Relaxed point defects in GaAlAsP (I212121)

Each is one defect in a periodic cell, named by the atoms that it adds and removes. Nearby atoms may have rearranged, and its site needn't be the most stable one. Unless it was free, the lattice is the bulk crystal's, which may come from another functional.

As in place of one Ga atom (Al32As33Ga31P32, charge +2), relaxed in r2SCAN+rVV10:
128
Lattice="0 -11.1092 -11.0948 0 11.1092 -11.0948 11.113 0 -11.0948" pbc="T T T"
As 11.095 1.399 -29.102
Al 9.7 -0.129 -27.707
P 5.558 -1.387 -26.35
As 8.348 1.396 -26.369
Ga 6.889 -0.011 -24.966
Ga 9.797 2.773 -24.961
Ga 9.778 -2.79 -24.949
As 8.337 -6.941 -23.569
P 5.562 -4.167 -23.578
As 8.339 -1.387 -23.568
P 5.561 1.395 -23.579
As 8.34 4.164 -23.575
P 11.111 6.946 -23.578
Al 9.72 -5.479 -22.198
Al 6.956 -2.854 -22.199
Al 4.195 0.026 -22.217
Al 9.732 0.064 -22.187
Al 6.958 2.703 -22.189
Al 9.732 5.615 -22.19
P 8.337 -4.167 -20.804
As 5.579 -1.384 -20.813
P 2.787 1.395 -20.791
P 8.344 1.389 -20.803
As 5.553 4.156 -20.817
P 8.338 6.943 -20.81
As 11.082 9.695 -20.822
Ga 9.632 -8.301 -19.476
Ga 4.129 -2.798 -19.474
Ga 7.008 -5.55 -19.424
Ga 9.663 -2.781 -19.418
As 1.442 0.001 -19.428
Ga 7.032 0.002 -19.415
Ga 4.136 2.802 -19.354
Ga 9.664 2.779 -19.414
Ga 7.008 5.55 -19.403
Ga 9.624 8.291 -19.348
As 5.556 -9.722 -18.019
P 8.342 -6.946 -18.032
As 5.55 -4.155 -18.022
P 2.774 -1.383 -18.046
P 8.344 -1.387 -18.031
As 5.582 1.388 -18.015
P 2.784 4.186 -18.023
P 8.337 4.166 -18.029
As 5.559 6.941 -18.022
P 8.314 9.717 -18.025
Al 4.167 -5.628 -16.65
Al 6.944 -8.263 -16.649
Al 9.729 -5.619 -16.648
Al 1.346 -2.727 -16.621
Al 6.953 -2.703 -16.649
Al 9.73 -0.065 -16.644
Al 4.188 -0.021 -16.619
Al 1.448 2.869 -16.611
Al 6.96 2.856 -16.627
Al 4.182 5.496 -16.626
Al 9.714 5.477 -16.629
Al 6.936 8.387 -16.628
P 5.558 -6.943 -15.255
As 2.787 -4.161 -15.272
As 8.337 -4.165 -15.266
P 5.554 -1.393 -15.263
As 8.34 1.387 -15.26
P -0.001 4.159 -15.264
As 2.782 6.946 -15.259
As 8.335 6.941 -15.256
P 0.001 -1.396 -15.234
As 2.786 1.391 -15.237
P 5.563 4.167 -15.249
Ga 4.23 -8.334 -13.872
Ga 1.318 -5.555 -13.87
Ga 6.888 -5.555 -13.872
Ga 4.228 -2.772 -13.869
Ga 9.792 -2.775 -13.875
Ga 1.328 -0.002 -13.852
Ga 6.886 0.009 -13.869
Ga 4.249 2.788 -13.852
Ga 9.78 2.789 -13.876
Ga 1.34 5.552 -13.87
Ga 6.886 5.554 -13.864
Ga 4.246 8.323 -13.876
As 2.788 -6.944 -12.47
P 0.005 -4.167 -12.481
P 5.557 -4.167 -12.49
As 2.783 -1.389 -12.471
As 8.34 -1.399 -12.469
P 0.004 1.389 -12.479
P 5.562 1.386 -12.48
As 2.781 4.165 -12.473
As 2.782 9.721 -12.493
Al 1.348 -8.38 -11.117
Al 4.168 -5.478 -11.091
Al 1.387 -2.843 -11.092
Al 6.936 -2.846 -11.092
Al 4.168 0.074 -11.092
Al 9.7 0.119 -11.127
Al 1.396 2.705 -11.092
Al 6.938 2.72 -11.102
Al 4.181 5.615 -11.104
Al 1.438 8.238 -11.127
As 0.008 -6.926 -9.715
P 2.781 -4.161 -9.708
As 0.001 -1.391 -9.71
As 5.555 -1.388 -9.717
P 2.782 1.39 -9.703
P 8.32 1.385 -9.711
As 0.003 4.162 -9.717
As 5.559 4.167 -9.713
P 2.778 6.927 -9.713
Ga 1.459 -5.536 -8.318
Ga 4.109 -2.778 -8.32
Ga 1.453 0.001 -8.322
Ga 6.994 0 -8.321
Ga 4.109 2.777 -8.321
Ga 1.455 5.538 -8.323
As 0.005 -4.162 -6.925
P 2.782 -1.389 -6.941
As 0.001 1.39 -6.931
P 2.779 4.162 -6.936
As 0.004 6.923 -6.921
Al 1.388 2.844 -5.55
Al 1.399 -2.706 -5.549
Al 4.166 -0.073 -5.55
P 0.003 -1.391 -4.163
As 2.782 1.39 -4.171
P 0.003 4.165 -4.161
Ga 1.328 -0.001 -2.79
P 0.003 1.39 -1.405

P in place of one Ga atom (Al32As32Ga31P33, charge +2), relaxed in r2SCAN+rVV10:
128
Lattice="0 -11.1092 -11.0948 0 11.1092 -11.0948 11.113 0 -11.0948" pbc="T T T"
Al 9.715 -0.125 -27.721
As 8.355 1.394 -26.373
P 5.56 -1.388 -26.35
Ga 9.782 -2.787 -24.954
Ga 6.889 -0.011 -24.964
Ga 9.796 2.773 -24.957
As 8.339 -6.942 -23.568
P 5.563 -4.167 -23.578
As 8.341 -1.388 -23.569
P 5.548 1.391 -23.571
As 8.337 4.165 -23.572
Al 9.722 -5.48 -22.197
Al 6.958 -2.855 -22.2
Al 4.178 0.021 -22.2
Al 9.731 0.064 -22.186
Al 6.953 2.701 -22.19
Al 9.734 5.618 -22.191
P 8.338 -4.169 -20.804
As 0.035 -1.358 -20.765
As 5.585 -1.38 -20.814
P 8.346 1.392 -20.803
As 5.547 4.149 -20.815
P 8.344 6.948 -20.811
P 2.726 1.324 -20.721
Ga 9.644 -8.312 -19.476
Ga 4.12 -2.782 -19.484
Ga 7.006 -5.551 -19.423
Ga 9.666 -2.781 -19.421
P 1.451 0.002 -19.422
Ga 7.039 0.003 -19.414
Ga 9.667 2.777 -19.41
Ga 7.008 5.552 -19.403
Ga 9.635 8.302 -19.354
Ga 4.127 2.788 -19.349
P 2.719 -1.318 -18.113
As 0.042 1.349 -18.061
As 5.554 -9.72 -18.02
P 8.347 -6.952 -18.031
As 5.542 -4.146 -18.025
P 8.346 -1.391 -18.031
As 5.585 1.386 -18.014
P 2.784 4.185 -18.024
P 8.338 4.167 -18.029
As 5.559 6.943 -18.021
P 8.318 9.72 -18.027
Al 6.946 -8.265 -16.648
Al 4.165 -5.623 -16.65
Al 9.731 -5.622 -16.647
Al 1.347 -2.708 -16.642
Al 6.949 -2.701 -16.649
Al 9.729 -0.066 -16.645
Al 4.173 -0.018 -16.634
Al 1.448 2.856 -16.622
Al 6.962 2.856 -16.627
Al 4.182 5.495 -16.626
Al 9.717 5.479 -16.63
Al 6.94 8.389 -16.63
P 0.004 -6.944 -15.255
P 5.556 -6.943 -15.257
As 8.334 -4.166 -15.268
As 2.782 -4.149 -15.28
P 5.543 -1.389 -15.268
As 8.343 1.387 -15.259
P 0.001 4.15 -15.267
As 2.783 6.945 -15.259
As 8.337 6.941 -15.258
P 0.005 -1.391 -15.237
As 2.784 1.388 -15.236
P 5.564 4.166 -15.249
Ga 4.227 -8.335 -13.874
Ga 1.32 -5.556 -13.869
Ga 6.885 -5.556 -13.872
Ga 4.227 -2.772 -13.866
Ga 9.792 -2.774 -13.878
Ga 6.888 0.008 -13.87
Ga 4.248 2.786 -13.854
Ga 9.783 2.787 -13.873
Ga 1.341 5.553 -13.869
Ga 6.888 5.553 -13.865
Ga 4.247 8.324 -13.876
Ga 1.328 -0.002 -13.846
As 2.782 -6.959 -12.46
P 0.004 -4.166 -12.482
P 5.556 -4.168 -12.487
As 2.783 -1.389 -12.467
As 8.35 -1.395 -12.462
P 0.003 1.389 -12.476
P 5.563 1.386 -12.481
As 2.782 4.164 -12.473
P -0.001 6.955 -12.478
As 2.782 9.722 -12.496
Al 1.345 -8.402 -11.096
Al 4.166 -5.484 -11.092
Al 1.387 -2.845 -11.092
Al 6.939 -2.844 -11.094
Al 4.169 0.074 -11.091
Al 9.718 0.117 -11.11
Al 1.397 2.706 -11.091
Al 6.942 2.717 -11.102
Al 4.182 5.615 -11.104
Al 1.441 8.252 -11.115
As 0.011 -6.926 -9.712
P 2.783 -4.161 -9.708
As 0.003 -1.39 -9.712
As 5.554 -1.39 -9.716
P 2.782 1.388 -9.704
P 8.321 1.382 -9.709
As 0.002 4.16 -9.716
As 5.56 4.165 -9.714
P 2.777 6.926 -9.713
Ga 1.46 -5.532 -8.316
Ga 4.107 -2.777 -8.317
Ga 1.454 0.001 -8.322
Ga 6.99 0 -8.32
Ga 4.107 2.776 -8.324
Ga 1.456 5.535 -8.323
As 0.004 -4.161 -6.925
P 2.782 -1.388 -6.939
As 0.003 1.388 -6.929
P 2.781 4.162 -6.936
As 0.006 6.925 -6.925
Al 4.168 -0.074 -5.55
Al 1.388 2.845 -5.551
Al 1.4 -2.707 -5.549
P 0.003 -1.392 -4.167
As 2.782 1.389 -4.176
Ga 1.329 -0.001 -2.797
P 0.006 1.386 -1.405

Ga in place of one As atom (Al32As31Ga33P32, charge -2), relaxed in r2SCAN+rVV10:
128
Lattice="0 -11.1092 -11.0948 0 11.1092 -11.0948 11.113 0 -11.0948" pbc="T T T"
Al 9.765 -0.059 -27.772
As 8.332 1.364 -26.36
P 5.567 -1.393 -26.35
P 11.101 -1.417 -26.338
Ga 9.807 -2.789 -24.955
Ga 6.888 0.012 -24.963
Ga 9.795 2.774 -24.997
As 8.336 -6.943 -23.565
As 2.783 -1.393 -23.565
As 8.336 -1.398 -23.575
P 5.56 1.388 -23.577
As 8.347 4.158 -23.572
Al 9.744 -5.496 -22.181
Al 6.947 -2.848 -22.193
Al 4.173 0.08 -22.192
Al 9.727 0.065 -22.204
Al 6.948 2.71 -22.192
Al 9.725 5.624 -22.19
As 11.092 -6.953 -20.809
P 8.336 -4.168 -20.809
As 0.028 -1.385 -20.809
As 5.558 -1.395 -20.815
P 2.789 1.367 -20.821
P 8.34 1.383 -20.805
As 5.559 4.16 -20.808
P 8.337 6.942 -20.803
Ga 7.011 -5.553 -19.41
Ga 4.109 -2.783 -19.408
Ga 9.665 -2.787 -19.416
Ga 7.001 0 -19.417
Ga 4.081 2.766 -19.426
Ga 9.661 2.777 -19.418
Ga 7.007 5.555 -19.419
Ga 9.67 8.351 -19.427
Ga 9.713 -8.412 -19.333
Ga 1.406 0.076 -19.331
As 5.569 -9.723 -18.022
P 8.323 -6.93 -18.048
As 0.003 -4.163 -18.022
As 5.561 -4.169 -18.022
P 2.797 -1.406 -18.047
P 8.337 -1.389 -18.035
Ga 0.002 1.386 -17.981
As 5.551 1.386 -18.021
P 2.794 4.175 -18.029
P 8.337 4.165 -18.028
As 5.56 6.941 -18.02
P 8.329 9.703 -18.025
Al 1.357 2.83 -16.68
Al 4.17 5.479 -16.659
Al 6.951 8.399 -16.657
Al 6.97 -8.259 -16.643
Al 4.173 -5.627 -16.642
Al 9.723 -5.643 -16.648
Al 1.4 -2.694 -16.646
Al 6.948 -2.711 -16.642
Al 4.15 -0.078 -16.643
Al 9.724 -0.074 -16.641
Al 6.939 2.844 -16.643
Al 9.726 5.492 -16.642
P 5.559 -6.948 -15.255
As 2.781 -4.172 -15.264
As 8.34 -4.168 -15.265
P 5.561 -1.39 -15.256
As 2.788 1.407 -15.266
As 8.337 1.388 -15.265
P 5.553 4.163 -15.253
As 2.786 6.934 -15.262
As 8.336 6.945 -15.26
P 0.021 4.187 -15.246
Ga 4.234 -8.332 -13.865
Ga 1.333 -5.558 -13.865
Ga 6.891 -5.56 -13.868
Ga 4.229 -2.776 -13.868
Ga 9.785 -2.778 -13.866
Ga 1.328 -0.004 -13.9
Ga 6.885 -0.005 -13.866
Ga 4.231 2.758 -13.867
Ga 9.788 2.776 -13.863
Ga 6.889 5.548 -13.873
Ga 1.313 5.561 -13.862
Ga 4.229 8.335 -13.874
As 2.779 -6.95 -12.472
P 0.005 -4.177 -12.475
P 5.559 -4.17 -12.486
As 2.777 -1.386 -12.475
As 8.34 -1.387 -12.471
P 0.004 1.384 -12.496
P 5.562 1.386 -12.481
As 2.783 4.169 -12.48
P 0.001 6.949 -12.477
P 5.559 6.941 -12.491
Al 1.389 -8.403 -11.072
Al 4.172 -5.49 -11.095
Al 1.396 -2.852 -11.096
Al 6.946 -2.848 -11.096
Al 4.176 0.063 -11.095
Al 9.732 0.066 -11.073
Al 1.392 2.705 -11.11
Al 6.949 2.693 -11.094
Al 4.17 5.62 -11.098
Al 1.375 8.267 -11.087
P 2.782 -4.169 -9.707
As 0 -1.39 -9.719
As 5.564 -1.389 -9.71
P 2.779 1.388 -9.71
P 8.332 1.402 -9.725
As 0.007 4.16 -9.718
As 5.56 4.167 -9.721
P 2.783 6.941 -9.713
Ga 1.452 -5.582 -8.333
Ga 4.111 -2.782 -8.323
Ga 1.456 -0.004 -8.324
Ga 7.043 0.003 -8.327
Ga 4.117 2.773 -8.323
Ga 1.452 5.56 -8.322
As 0.006 -4.174 -6.93
P 2.781 -1.391 -6.934
As 0.002 1.387 -6.928
P 2.781 4.162 -6.941
Al 1.395 -2.72 -5.547
Al 4.181 -0.072 -5.549
Al 1.395 2.846 -5.547
P 0.004 -1.393 -4.162
As 2.782 1.384 -4.171
P 0.002 4.164 -4.162
Ga 1.331 -0.004 -2.769
P 0.004 1.387 -1.388

Ga in place of one P atom (Al32As32Ga33P31, charge -2), relaxed in r2SCAN+rVV10:
128
Lattice="0 -11.1092 -11.0948 0 11.1092 -11.0948 11.113 0 -11.0948" pbc="T T T"
Al 9.722 -0.07 -27.719
As 8.343 -4.164 -26.351
As 8.338 1.412 -26.371
P 11.1 4.188 -26.388
P 5.564 -1.386 -26.35
Ga 9.798 -2.746 -24.97
Ga 6.918 0.003 -24.973
Ga 9.847 2.76 -24.931
As 8.335 -6.944 -23.569
As 2.786 -1.39 -23.57
As 8.322 -1.408 -23.557
P 5.57 1.389 -23.584
As 8.324 4.184 -23.6
Al 9.729 -5.475 -22.195
Al 6.946 -2.855 -22.209
Al 4.185 0.069 -22.193
Al 9.715 0.077 -22.183
Al 6.974 2.713 -22.202
Al 9.722 5.602 -22.198
P 8.336 -4.164 -20.803
As 5.565 -1.395 -20.811
As 11.099 -1.408 -20.801
P 2.784 1.386 -20.806
P 8.306 1.373 -20.78
As 5.562 4.159 -20.816
P 8.341 6.94 -20.805
Ga 9.665 -8.334 -19.412
Ga 7.01 -5.556 -19.424
Ga 4.106 -2.778 -19.424
Ga 9.678 -2.78 -19.416
Ga 1.451 0.001 -19.413
Ga 6.999 0.013 -19.407
Ga 4.111 2.779 -19.414
Ga 9.663 2.776 -19.444
Ga 7.01 5.553 -19.418
Ga 9.661 8.327 -19.414
As 5.567 -9.718 -18.017
P 8.333 -6.94 -18.035
As 0.004 -4.168 -18.024
As 5.558 -4.167 -18.025
P 2.784 -1.392 -18.036
P 8.333 -1.392 -18.036
As 0.002 1.388 -18.018
As 5.55 1.385 -18.017
P 2.778 4.163 -18.033
P 8.338 4.162 -18.034
As 5.56 6.942 -18.02
P 8.34 9.722 -18.033
Al 9.734 -5.617 -16.654
Al 1.384 -2.716 -16.654
Al 9.727 -0.071 -16.655
Al 6.956 -8.277 -16.641
Al 4.167 -5.628 -16.644
Al 6.949 -2.705 -16.643
Al 4.161 -0.056 -16.642
Al 1.396 2.845 -16.624
Al 6.942 2.849 -16.648
Al 4.167 5.482 -16.641
Al 9.719 5.49 -16.647
Al 6.954 8.4 -16.641
P 5.562 -6.941 -15.261
As 2.787 -4.165 -15.269
As 8.33 -4.169 -15.269
P 0.019 -1.411 -15.293
P 5.553 -1.393 -15.262
As 2.78 1.364 -15.275
As 8.335 1.385 -15.268
P 5.557 4.161 -15.253
As 2.778 6.939 -15.258
Ga 4.243 -8.332 -13.872
Ga 6.878 -5.551 -13.855
Ga 1.331 -5.549 -13.873
Ga 4.237 -2.782 -13.854
Ga 9.786 -2.785 -13.872
Ga 6.874 -0.002 -13.873
Ga 4.201 2.773 -13.878
Ga 9.785 2.779 -13.874
Ga 1.322 5.524 -13.877
Ga 6.882 5.556 -13.875
Ga 4.24 8.329 -13.877
Ga 1.27 0.019 -13.835
As 2.783 -6.943 -12.478
P 0.006 -4.158 -12.49
P 5.557 -4.168 -12.48
As 2.793 -1.407 -12.504
As 8.332 -1.391 -12.478
P 5.548 1.388 -12.49
As 2.795 4.184 -12.463
P 0.001 6.935 -12.49
P 5.559 6.941 -12.486
Ga 0 1.389 -12.447
Al 1.393 -8.401 -11.095
Al 4.172 -5.485 -11.088
Al 6.944 -2.851 -11.089
Al 1.398 -2.826 -11.102
Al 4.145 0.063 -11.107
Al 9.723 0.065 -11.095
Al 1.403 2.698 -11.09
Al 6.935 2.705 -11.099
Al 4.172 5.629 -11.114
Al 1.391 8.251 -11.102
As 0.001 -6.941 -9.719
P 2.777 -4.165 -9.709
As 5.556 -1.384 -9.721
P 2.812 1.403 -9.686
P 8.333 1.389 -9.71
As 0.02 4.181 -9.708
As 5.553 4.168 -9.717
P 2.781 6.939 -9.709
As 0.004 9.716 -9.719
Ga 1.457 -0.002 -8.35
Ga 1.456 -5.552 -8.318
Ga 4.109 -2.778 -8.323
Ga 7.006 -0.003 -8.319
Ga 4.117 2.763 -8.312
Ga 1.438 5.556 -8.321
As 0.001 -4.165 -6.928
P 2.78 -1.386 -6.939
As 0.003 1.386 -6.941
P 2.783 4.167 -6.941
Al 1.4 -2.714 -5.552
Al 4.177 -0.074 -5.553
Al 1.391 2.843 -5.56
P 0.002 -1.392 -4.165
As 2.783 1.388 -4.173
P 0.003 4.166 -4.167
Ga 1.333 -0.004 -2.778
P 0.002 1.386 -1.39
